Relaxed structures from a DFT study of these cases:
- an O vacancy with added 2 F near the interface of amorphous Al2O3 on amorphous InGaZnO4
- an O vacancy near the interface of amorphous Al2O3 on amorphous InGaZnO4

They can include metastable forms and reference structures, such as a clean host or a free molecule. Learned potentials proposed many of the starting structures, and made any amorphous part.

A periodic cell (Al52F2Ga20In20O157Zn20, charge +1, net moment 1 μB), relaxed in r2SCAN:
271
Lattice="11 0 0 0 11 0 0 0 25.6374" pbc="T T T"
O 7.558 9.469 0.218
O 0.266 9.912 0.231
Ga 8.286 3.742 0.297
In 2.556 3.919 0.48
O 5.683 7.164 0.649
Zn 6.955 0.252 0.68
Zn 3.554 0.494 0.667
In 9.398 9.075 1.036
Ga 5.666 5.278 1.078
O 8.947 5.321 1.072
In 10.931 6.14 1.137
In 3.554 7.486 1.072
O 1.374 7.713 1.105
O 5.854 3.221 1.159
O 3.811 5.357 1.325
O 9.078 2.642 1.583
O 3.316 9.785 1.598
O 0.409 0.959 1.741
O 3.172 2.17 1.654
Zn 10.975 2.879 1.651
Zn 1.436 9.614 1.842
O 0.931 4.47 2.106
O 5.784 0.255 2.34
O 8.759 10.61 2.427
Ga 5.647 2.087 2.52
O 9.604 7.536 2.523
O 6.331 5.536 2.878
Zn 8.389 5.812 2.913
Ga 10.339 0.294 3.067
O 4.261 7.667 3.093
Ga 2.796 1.992 3.44
Zn 8.779 2.861 3.462
O 0.356 9.713 3.492
In 4.235 9.855 3.49
O 1.03 6.712 3.617
O 7.069 2.079 3.77
O 4.545 2.683 3.918
Ga 1.293 4.844 3.9
Zn 4.894 4.699 4.001
Ga 10.703 7.944 3.968
In 7.347 10.883 4.09
O 2.888 0.344 4.189
O 1.49 2.948 4.213
O 9.23 4.538 4.203
Zn 2.811 7.108 4.254
In 5.99 7.3 4.293
O 10.011 1.451 4.462
O 5.982 9.374 4.486
O 3.117 5.17 4.644
O 7.888 6.904 4.993
Zn 1.56 10.161 5.023
O 2.929 8.819 5.113
Ga 5.868 2.434 5.351
O 8.747 10.039 5.443
O 6.144 4.242 5.525
Zn 0.094 2.915 5.598
O 0.645 4.892 5.689
O 10.633 8.07 5.773
O 6.617 0.898 5.936
In 8.267 5.007 5.95
O 5.019 6.794 6.143
In 9.725 0.541 6.449
F 4.229 2.21 6.521
In 2.53 4.314 6.564
In 8.628 8.232 6.561
O 0.795 10.753 6.721
Zn 0.215 6.469 6.802
In 3.864 8.306 6.914
O 9.753 2.619 7.033
Zn 2.627 0.889 7.133
O 1.55 2.539 7.134
Zn 5.644 5.34 7.349
O 4.092 10.415 7.31
O 9.304 6.321 7.403
O 1.757 7.733 7.588
In 6.311 10.824 7.65
O 7.417 4.388 7.774
O 7.003 8.818 7.785
Ga 0.817 9.311 7.909
O 4.024 4.365 7.973
O 8.41 0.398 8.114
F 1.083 5.125 8.172
In 8.088 2.526 8.493
O 6.048 1.87 8.657
Ga 4.393 2.692 8.686
O 10.127 9.052 8.651
In 0.253 3.163 8.781
Zn 8.489 5.492 9.034
O 4.164 8.299 9.043
O 3.301 1.202 9.092
Ga 3.827 10.192 9.22
O 5.925 6.08 9.252
O 1.933 9.839 9.355
O 10.929 1.198 9.544
Zn 2.253 7.508 9.513
In 6.292 8.134 9.634
O 9.383 3.78 9.679
O 5.644 10.37 9.788
In 9.405 10.889 9.919
Zn 1.622 0.615 10.12
O 8.326 7.063 10.233
Ga 10.005 7.889 10.158
O 1.588 3.698 10.328
Ga 4.762 5.282 10.405
O 4.527 3.438 10.456
O 0.534 6.965 10.453
Zn 6.132 1.169 10.553
O 8.057 1.409 10.567
O 3.234 6.378 10.769
O 9.774 9.373 11.305
Ga 2.947 2.95 11.381
In 1.331 5.398 11.648
In 9.128 2.76 11.703
O 2.27 1.301 11.775
O 3.391 9.35 11.838
O 5.912 8.501 11.943
O 5.498 5.946 12.039
Zn 7.591 6.305 11.984
Ga 4.246 7.536 11.965
O 5.212 1.234 12.224
O 10.801 3.833 12.31
O 8.229 4.559 12.407
Zn 4.983 10.336 12.412
O 10.18 1.113 12.739
O 2.876 4.245 12.654
Ga 0.995 1.181 13.084
Ga 9.819 8.941 13.096
O 8.321 7.762 13.217
Ga 2.3 9.09 13.333
O 0.56 8.263 13.424
Zn 4.417 4.943 13.47
O 3.288 7.316 13.494
O 0.571 5.623 13.637
Ga 5.962 2.036 13.664
O 7.826 2.177 13.685
Ga 6.706 8.449 13.757
O 5.938 3.844 13.974
O 1.533 10.697 13.965
Al 7.793 4.071 14.059
O 6.257 10.204 14.05
Al 0.09 4.026 14.183
O 1.037 2.536 14.276
O 9.52 9.947 14.584
Al 0.652 6.989 14.669
In 9.327 1.068 14.77
O 9.44 3.779 14.867
O 7.502 5.596 15.026
O 3.164 9.217 15.089
O 5.763 7.617 15.213
Al 3.687 7.503 15.322
O 5.351 1.468 15.355
O 4.173 5.699 15.362
O 10.218 7.232 15.636
O 2.009 6.767 15.721
Al 2.003 10.405 15.702
Al 6.194 10.935 15.66
O 3.105 3.403 15.825
Al 5.875 5.708 15.836
O 0.699 4.272 16.021
Al 1.442 2.517 16.059
Al 2.497 5.051 16.081
Al 8.645 6.501 16.088
Al 9.852 8.985 16.06
O 7.84 0.314 16.2
O 2.281 1.001 16.293
O 10.564 1.872 16.425
Al 4.625 2.761 16.411
O 8.206 8.274 16.354
O 0.493 9.65 16.381
Al 9.799 3.537 16.688
O 5.781 4.104 16.761
O 5.54 9.759 16.787
Al 6.538 8.242 16.932
O 8.089 2.782 17.242
O 8.936 5.122 17.196
O 3.985 7.656 17.292
O 6.697 6.409 17.351
Al 7.298 4.294 17.638
O 2.741 10.15 17.658
Al 7.912 1.124 17.774
O 2.533 5.208 17.849
Al 4.208 9.304 17.85
O 4.319 1.934 17.92
O 1.553 2.587 18.041
Al 2.652 1.059 18.139
Al 0.995 9.575 18.098
Al 2.757 6.87 18.34
O 10.332 3.497 18.489
O 6.497 0.521 18.64
O 1.394 7.938 18.562
O 10.206 9.09 18.569
O 9.349 0.796 18.738
Al 10.91 1.782 18.655
Al 1.175 4.303 18.652
O 6.76 8.507 18.711
O 0.902 0.21 18.822
O 0.128 5.738 18.875
Al 7.219 6.793 19.149
Al 9.469 5.042 19.213
O 7.479 4.735 19.333
O 8.957 6.831 19.315
Al 10.712 7.429 19.273
Al 5.132 1.507 19.47
O 4.557 9.34 19.629
Al 9.484 10.291 19.662
Al 6.388 9.964 19.799
O 3.353 0.88 19.873
O 3.473 6.731 19.951
O 1.889 4.24 20.347
O 5.96 6.386 20.338
O 0.461 1.917 20.442
O 6 2.797 20.445
O 7.998 10.181 20.516
Al 0.985 0.199 20.721
Al 4.853 7.757 20.747
Al 6.16 4.619 20.786
O 2.071 9.756 20.837
O 5.574 0.347 20.875
O 9.784 4.702 20.936
Al 3.764 10.466 20.948
O 0.116 7.469 21
Al 2.96 5.472 21.067
O 10.453 10.373 21.083
Al 1.305 2.997 21.482
O 6.21 8.775 21.452
O 4.388 4.565 21.628
Al 6.604 1.655 21.817
Al 0.065 5.778 21.821
Al 1.669 8.173 21.772
O 3.619 8.253 22.002
Al 7.594 9.614 22.143
O 8.271 2.337 22.243
O 1.835 6.28 22.16
O 7.194 4.852 22.294
Al 8.878 4.194 22.386
O 1.009 0.474 22.532
O 2.7 2.453 22.494
O 0.44 3.975 22.636
O 3.873 10.932 22.757
Al 4.147 3.367 22.913
Al 10.613 10.243 22.873
O 6.988 0.099 23.008
O 9.064 9.075 22.989
O 5.614 2.397 23.12
O 9.778 5.935 23.08
Al 2.478 0.854 23.31
O 0.772 8.862 23.267
O 5.023 6.433 23.58
Al 4.143 7.903 23.63
Al 6.575 5.75 23.703
Al 5.353 10.822 23.745
Al 9.268 7.456 23.756
Al 8.708 1.72 23.865
O 10.006 0.535 24.183
O 9.318 3.534 24.2
O 7.572 7.158 24.191
O 5.357 9.115 24.246
Al 0.102 3.932 24.33
O 4.055 3.469 24.679
O 2.828 8.042 24.758
O 2.149 0.526 24.968
Al 5.715 2.645 25.008
Al 1.042 8.392 25.001
O 6.68 4.592 25.082
O 5.2 0.806 25.229
O 7.502 1.946 25.17
O 0.992 5.162 25.184
O 10.258 7.662 25.216
Al 6.545 8.207 25.203
O 0.607 2.579 25.349
Al 0.444 0.741 25.503

A periodic cell (Al52F2Ga20In20O157Zn20, charge +2), relaxed in r2SCAN:
271
Lattice="11 0 0 0 11 0 0 0 25.6374" pbc="T T T"
O 7.557 9.462 0.226
O 0.265 9.904 0.232
Ga 8.279 3.733 0.273
In 2.559 3.917 0.48
Zn 6.936 0.235 0.69
Zn 3.55 0.489 0.67
O 5.685 7.156 0.658
In 9.398 9.075 1.04
Ga 5.662 5.268 1.087
O 8.946 5.307 1.067
In 10.933 6.137 1.126
In 3.552 7.483 1.079
O 1.373 7.709 1.108
O 5.849 3.218 1.164
O 3.809 5.354 1.333
O 9.092 2.688 1.597
O 3.316 9.778 1.604
O 0.396 0.947 1.741
O 3.172 2.166 1.659
Zn 0 2.867 1.664
Zn 1.437 9.61 1.846
O 0.93 4.479 2.098
O 5.781 0.255 2.352
O 8.759 10.612 2.433
Ga 5.646 2.087 2.528
O 9.604 7.523 2.519
O 6.332 5.528 2.889
Zn 8.384 5.809 2.908
Ga 10.342 0.281 3.083
O 4.267 7.661 3.1
Ga 2.799 1.989 3.446
Zn 8.786 2.845 3.482
O 0.358 9.701 3.499
In 4.239 9.853 3.495
O 1.041 6.713 3.622
O 7.068 2.081 3.778
O 4.546 2.685 3.929
Ga 1.294 4.843 3.896
Zn 4.897 4.695 4.013
Ga 10.703 7.932 3.965
In 7.353 10.878 4.103
O 2.889 0.341 4.196
O 1.461 2.941 4.172
O 9.228 4.54 4.187
Zn 2.821 7.103 4.265
In 5.995 7.299 4.303
O 10.006 1.445 4.469
O 5.987 9.37 4.49
O 3.117 5.161 4.646
O 7.89 6.905 5.006
Zn 1.566 10.153 5.031
O 2.938 8.815 5.119
Ga 5.87 2.423 5.363
O 6.152 4.236 5.548
O 8.763 10.037 5.452
Zn 0.109 2.902 5.596
O 0.644 4.889 5.683
O 10.624 8.051 5.773
O 6.623 0.887 5.941
In 8.292 5.008 5.945
O 5.013 6.786 6.149
In 9.73 0.541 6.472
F 4.239 2.205 6.529
In 2.534 4.328 6.576
In 8.624 8.241 6.579
O 0.799 10.75 6.724
Zn 0.224 6.475 6.803
In 3.872 8.31 6.927
O 9.751 2.628 7.024
Zn 2.632 0.886 7.141
O 1.556 2.54 7.109
O 4.095 10.41 7.327
Zn 5.655 5.344 7.351
O 9.313 6.32 7.405
O 1.758 7.74 7.591
In 6.311 10.828 7.667
O 7.432 4.407 7.774
O 6.99 8.814 7.79
Ga 0.819 9.32 7.928
O 4.037 4.368 7.972
O 8.413 0.398 8.133
F 1.089 5.148 8.153
In 8.103 2.531 8.509
O 6.062 1.877 8.649
O 10.122 9.051 8.642
Ga 4.401 2.69 8.684
In 0.268 3.165 8.768
Zn 8.493 5.505 9.037
O 3.305 1.204 9.093
O 4.159 8.292 9.06
O 5.924 6.077 9.25
Ga 3.824 10.19 9.244
O 1.931 9.843 9.366
O 10.929 1.2 9.511
Zn 2.245 7.474 9.511
O 9.408 3.814 9.656
In 6.293 8.139 9.651
O 5.646 10.379 9.799
In 9.402 10.914 9.954
Zn 1.615 0.621 10.114
O 1.68 3.703 10.231
O 8.324 7.065 10.23
Ga 10.006 7.894 10.152
Ga 4.749 5.274 10.399
O 0.521 6.943 10.435
O 4.563 3.426 10.453
Zn 6.147 1.197 10.559
O 8.074 1.467 10.572
O 3.221 6.361 10.77
O 9.766 9.372 11.301
Ga 2.969 2.931 11.351
In 1.265 5.324 11.621
In 9.178 2.815 11.707
O 2.258 1.305 11.766
O 3.393 9.355 11.825
O 5.909 8.486 11.936
O 5.478 5.939 12.037
Zn 7.581 6.309 11.989
Ga 4.226 7.534 11.958
O 5.211 1.233 12.22
O 10.86 3.79 12.302
O 8.145 4.548 12.39
Zn 4.988 10.335 12.406
O 2.893 4.227 12.626
O 10.16 1.09 12.738
Ga 0.975 1.201 13.07
Ga 9.819 8.94 13.095
O 8.317 7.759 13.216
Ga 2.299 9.105 13.323
O 0.561 8.267 13.409
Zn 4.406 4.947 13.468
O 3.287 7.335 13.499
Ga 5.957 2.033 13.663
O 7.816 2.185 13.712
O 0.665 5.611 13.657
Ga 6.702 8.448 13.759
O 1.525 10.71 13.949
O 5.914 3.842 13.982
O 6.253 10.203 14.046
Al 0.08 4.021 14.117
Al 7.777 4.069 14.06
O 1.032 2.53 14.291
O 9.507 9.94 14.582
Al 0.675 6.996 14.656
In 9.314 1.061 14.767
O 9.441 3.818 14.849
O 7.486 5.593 15.031
O 3.16 9.234 15.087
O 5.761 7.622 15.218
Al 3.684 7.518 15.323
O 5.34 1.467 15.352
O 4.161 5.707 15.354
O 10.226 7.233 15.607
O 2.008 6.791 15.746
Al 1.991 10.418 15.683
Al 6.189 10.937 15.657
O 3.095 3.412 15.824
Al 5.86 5.716 15.843
O 0.685 4.271 16.045
Al 1.437 2.525 16.063
Al 2.477 5.06 16.075
Al 8.661 6.496 16.054
Al 9.852 8.98 16.051
O 7.834 0.316 16.201
O 2.274 1.004 16.295
O 10.554 1.879 16.412
Al 4.618 2.767 16.403
O 8.213 8.255 16.358
O 0.489 9.655 16.376
Al 9.82 3.564 16.664
O 5.773 4.107 16.759
O 5.547 9.762 16.792
Al 6.543 8.24 16.935
O 8.096 2.801 17.231
O 8.944 5.145 17.199
O 3.986 7.667 17.291
O 6.675 6.408 17.367
Al 7.298 4.311 17.624
O 2.74 10.156 17.669
Al 7.912 1.143 17.765
O 2.523 5.214 17.849
Al 4.209 9.314 17.847
O 4.315 1.938 17.915
O 1.549 2.581 18.047
Al 2.652 1.06 18.135
Al 0.994 9.581 18.089
Al 2.753 6.88 18.325
O 10.335 3.508 18.485
O 6.501 0.537 18.643
Al 1.177 4.297 18.643
O 1.384 7.942 18.564
O 10.199 9.093 18.565
O 9.346 0.807 18.737
Al 10.907 1.787 18.66
O 6.769 8.513 18.716
O 0.894 0.208 18.828
O 0.131 5.738 18.917
Al 7.214 6.795 19.148
Al 9.457 5.035 19.216
O 7.481 4.74 19.33
O 8.959 6.832 19.338
Al 10.704 7.44 19.26
Al 5.132 1.522 19.461
O 4.562 9.35 19.63
Al 9.482 10.301 19.656
Al 6.393 9.976 19.793
O 3.35 0.897 19.873
O 3.472 6.738 19.938
O 1.891 4.234 20.341
O 5.96 6.393 20.346
O 0.452 1.914 20.449
O 5.992 2.809 20.447
O 8 10.191 20.52
Al 0.986 0.196 20.719
Al 4.853 7.768 20.742
Al 6.159 4.625 20.783
O 2.088 9.761 20.846
O 5.574 0.358 20.875
O 9.769 4.69 20.943
Al 3.776 10.492 20.94
Al 2.965 5.47 21.042
O 0.124 7.463 20.998
O 10.462 10.351 21.078
Al 1.312 2.99 21.48
O 6.204 8.784 21.46
O 4.383 4.575 21.636
Al 6.595 1.66 21.812
Al 0.051 5.75 21.827
Al 1.69 8.191 21.779
O 3.617 8.222 22.012
O 1.818 6.284 22.125
Al 7.595 9.617 22.142
O 8.262 2.331 22.239
O 7.186 4.849 22.297
Al 8.858 4.171 22.388
O 1.006 0.468 22.532
O 2.701 2.446 22.497
O 0.45 3.979 22.631
O 3.877 10.925 22.758
Al 4.146 3.367 22.915
Al 10.611 10.239 22.871
O 6.997 0.104 23.018
O 9.064 9.069 22.986
O 5.613 2.395 23.125
O 9.772 5.936 23.077
Al 2.478 0.845 23.31
O 0.773 8.855 23.265
O 5.019 6.423 23.611
Al 4.148 7.9 23.641
Al 6.575 5.745 23.708
Al 5.357 10.818 23.747
Al 9.263 7.454 23.758
Al 8.688 1.69 23.857
O 10 0.523 24.181
O 9.316 3.523 24.191
O 7.571 7.151 24.199
Al 0.101 3.916 24.327
O 5.359 9.111 24.254
O 4.053 3.466 24.682
O 2.825 8.036 24.762
O 2.147 0.518 24.969
Al 5.709 2.639 25.013
Al 1.043 8.389 25.003
O 6.68 4.585 25.084
O 5.201 0.8 25.234
O 7.506 1.944 25.183
O 0.993 5.153 25.173
O 10.257 7.657 25.217
Al 6.546 8.2 25.21
O 0.603 2.569 25.352
Al 0.44 0.732 25.501

A periodic cell (Al52F2Ga20In20O157Zn20), relaxed in r2SCAN:
271
Lattice="11 0 0 0 11 0 0 0 25.6374" pbc="T T T"
O 7.62 9.459 0.2
Ga 8.284 3.712 0.323
O 0.331 9.904 0.254
In 2.586 3.907 0.48
Zn 6.966 0.24 0.557
Zn 3.599 0.487 0.669
O 5.723 7.156 0.653
In 9.457 9.058 1.04
Ga 5.707 5.267 1.054
O 8.994 5.28 1.082
In 3.591 7.471 1.095
O 1.401 7.692 1.138
O 5.931 3.193 1.155
In 10.967 6.114 1.163
O 3.858 5.338 1.291
O 3.143 2.177 1.603
O 9.061 2.615 1.624
Zn 10.96 2.88 1.628
O 3.423 9.752 1.568
O 0.458 0.978 1.747
Zn 1.547 9.616 1.856
O 5.901 0.266 2.214
O 0.931 4.433 2.195
Ga 5.836 2.059 2.54
O 9.669 7.492 2.516
O 8.936 10.554 2.452
O 6.417 5.468 2.837
Zn 8.472 5.754 2.947
Ga 10.483 0.275 3.118
O 4.239 7.602 3.107
Ga 2.906 1.979 3.399
Zn 8.896 2.789 3.543
O 0.459 9.673 3.498
In 4.358 9.839 3.492
O 1.073 6.68 3.746
O 7.207 1.935 3.849
O 4.653 2.637 3.856
In 7.432 10.755 3.946
O 2.848 0.268 3.97
Zn 4.993 4.595 3.956
Ga 1.344 4.832 3.978
Ga 10.75 7.942 3.953
O 6.239 9.129 3.954
O 9.354 4.487 4.245
Zn 2.869 7.11 4.344
In 6.024 7.151 4.254
O 1.728 2.961 4.388
O 10.149 1.411 4.528
O 3.225 5.155 4.563
O 7.939 6.833 5.012
Zn 1.652 10.176 5.043
F 5.52 0.345 5.061
O 3.061 8.854 5.164
Ga 6.029 2.281 5.407
O 6.203 4.16 5.484
O 8.582 10.082 5.581
Zn 0.206 2.821 5.674
O 10.634 8.114 5.745
O 0.854 4.844 5.896
In 8.289 4.95 5.956
O 5.062 6.768 6.138
In 2.812 3.992 6.311
F 4.279 2.164 6.442
O 7.271 1.514 6.548
In 9.591 0.558 6.581
In 8.665 8.197 6.614
Zn 0.295 6.507 6.706
O 0.835 10.728 6.717
In 3.957 8.289 6.967
O 9.871 2.605 7.114
Zn 2.652 0.785 7.219
O 1.642 2.469 7.188
Zn 5.659 5.32 7.366
O 9.427 6.243 7.363
O 4.214 10.421 7.358
O 1.781 7.642 7.571
O 6.945 8.811 7.713
In 6.453 10.892 7.687
O 7.422 4.449 7.802
Ga 0.798 9.24 7.838
O 4.043 4.298 7.923
O 8.524 0.319 8.441
In 8.008 2.52 8.443
O 10.111 8.873 8.463
O 5.978 1.867 8.806
Ga 4.353 2.691 8.784
In 0.268 3.019 8.79
Zn 8.574 5.503 9.009
O 3.308 1.141 9.145
O 4.192 8.303 9.075
Ga 3.917 10.188 9.249
O 5.85 6.096 9.258
O 1.957 9.741 9.299
O 0.021 1.124 9.604
O 9.432 3.809 9.615
Zn 2.22 7.589 9.555
In 6.316 8.142 9.613
O 5.727 10.347 9.847
O 1.654 3.946 10.025
Ga 9.95 7.935 10.057
Zn 1.681 0.443 10.177
O 8.276 7.081 10.189
In 9.399 0.171 10.392
Ga 4.677 5.33 10.412
O 0.446 6.948 10.372
O 4.432 3.49 10.503
Zn 6.109 1.202 10.644
O 7.978 1.682 10.666
O 3.165 6.434 10.789
Ga 2.76 3.076 11.289
O 9.756 9.348 11.287
In 1.141 5.394 11.621
O 2.183 1.412 11.731
In 9.168 3.036 11.664
O 3.362 9.393 11.815
Zn 7.501 6.358 11.969
Ga 4.205 7.548 11.975
O 5.88 8.493 12.002
O 5.415 5.956 12.056
O 5.17 1.215 12.286
O 10.98 3.657 12.28
O 8.114 4.637 12.434
Zn 4.982 10.323 12.439
O 10.065 1.01 12.573
O 2.737 4.297 12.635
Ga 0.87 1.246 12.989
Ga 9.793 8.934 13.092
O 8.291 7.776 13.228
Ga 2.266 9.126 13.313
Zn 4.327 4.909 13.446
O 0.534 8.283 13.418
O 3.24 7.381 13.505
O 0.453 5.65 13.632
Ga 5.921 2.045 13.702
O 7.775 2.207 13.758
Ga 6.678 8.453 13.793
O 1.486 10.752 13.885
O 5.856 3.853 14.012
Al 0.046 4.003 14.084
Al 7.73 4.088 14.066
O 6.251 10.211 14.088
O 0.857 2.433 14.345
O 9.494 9.976 14.568
In 9.299 1.102 14.749
Al 0.612 6.998 14.658
O 9.409 3.797 14.85
O 7.452 5.604 15.049
O 3.097 9.259 15.098
O 5.717 7.624 15.234
O 4.114 5.715 15.345
Al 3.627 7.53 15.322
O 5.323 1.47 15.396
O 10.188 7.277 15.635
Al 1.919 10.461 15.624
O 1.959 6.781 15.723
Al 6.186 10.95 15.691
O 3.058 3.402 15.8
Al 5.814 5.718 15.832
O 0.666 4.272 16.015
Al 1.385 2.519 16.071
Al 2.444 5.056 16.065
Al 8.625 6.521 16.063
Al 9.808 9.021 16.055
O 7.838 0.324 16.22
O 2.24 1.007 16.302
O 8.161 8.287 16.34
Al 4.583 2.781 16.412
O 0.452 9.697 16.369
O 10.509 1.88 16.494
Al 9.785 3.575 16.669
O 5.728 4.127 16.78
O 5.516 9.768 16.803
Al 6.499 8.241 16.939
O 8.056 2.825 17.243
O 8.922 5.161 17.191
O 3.944 7.677 17.286
O 6.654 6.411 17.369
Al 7.268 4.344 17.624
O 2.721 10.181 17.709
Al 7.897 1.165 17.775
O 2.506 5.218 17.838
O 4.282 1.958 17.929
Al 4.175 9.322 17.852
O 1.53 2.599 18.046
Al 2.626 1.067 18.142
Al 0.978 9.601 18.078
Al 2.722 6.882 18.329
O 10.314 3.532 18.49
O 1.367 7.962 18.549
O 6.477 0.544 18.633
Al 10.875 1.804 18.632
Al 1.152 4.315 18.649
O 10.182 9.114 18.563
O 6.743 8.516 18.715
O 0.859 0.225 18.827
O 9.311 0.835 18.77
O 0.12 5.763 18.888
Al 9.457 5.064 19.21
Al 7.205 6.805 19.153
O 7.471 4.76 19.331
O 8.944 6.852 19.33
Al 10.696 7.456 19.275
Al 5.116 1.529 19.465
O 4.547 9.352 19.633
Al 9.479 10.32 19.662
Al 6.378 9.982 19.79
O 3.328 0.906 19.886
O 3.454 6.748 19.938
O 1.883 4.25 20.342
O 5.948 6.399 20.346
O 0.447 1.934 20.441
O 6.004 2.809 20.437
O 7.99 10.183 20.509
Al 0.975 0.216 20.715
Al 4.842 7.771 20.743
Al 6.162 4.631 20.78
O 2.064 9.764 20.841
O 5.565 0.364 20.866
O 9.784 4.715 20.935
Al 3.751 10.485 20.934
O 0.115 7.487 21.003
Al 2.956 5.482 21.055
O 10.445 10.387 21.09
Al 1.309 3.002 21.477
O 6.201 8.784 21.457
O 4.386 4.576 21.616
Al 6.615 1.66 21.805
Al 0.066 5.788 21.81
Al 1.673 8.18 21.775
O 3.615 8.236 22.014
Al 7.601 9.608 22.133
O 8.29 2.334 22.232
O 1.832 6.282 22.155
O 7.206 4.857 22.286
Al 8.888 4.194 22.383
O 1.015 0.485 22.528
O 2.709 2.463 22.493
O 0.448 3.977 22.637
O 3.869 10.924 22.741
Al 4.161 3.378 22.904
Al 10.626 10.244 22.875
O 6.987 0.092 22.989
O 9.073 9.071 22.983
O 5.635 2.42 23.099
O 9.796 5.936 23.087
Al 2.487 0.861 23.305
O 0.788 8.867 23.28
O 5.038 6.419 23.585
Al 4.156 7.886 23.639
Al 6.596 5.75 23.699
Al 5.352 10.8 23.711
Al 9.289 7.458 23.761
Al 8.749 1.728 23.852
O 10.023 0.519 24.191
O 9.329 3.533 24.197
O 7.592 7.154 24.191
Al 0.109 3.93 24.331
O 5.375 9.104 24.251
O 4.082 3.472 24.671
O 2.844 8.014 24.771
O 2.179 0.536 24.965
Al 5.733 2.638 24.989
Al 1.072 8.384 25.018
O 7.528 1.936 25.139
O 6.707 4.587 25.072
O 5.204 0.81 25.171
O 1.014 5.133 25.218
O 10.292 7.653 25.218
Al 6.576 8.207 25.213
O 0.593 2.568 25.344
Al 0.481 0.731 25.518
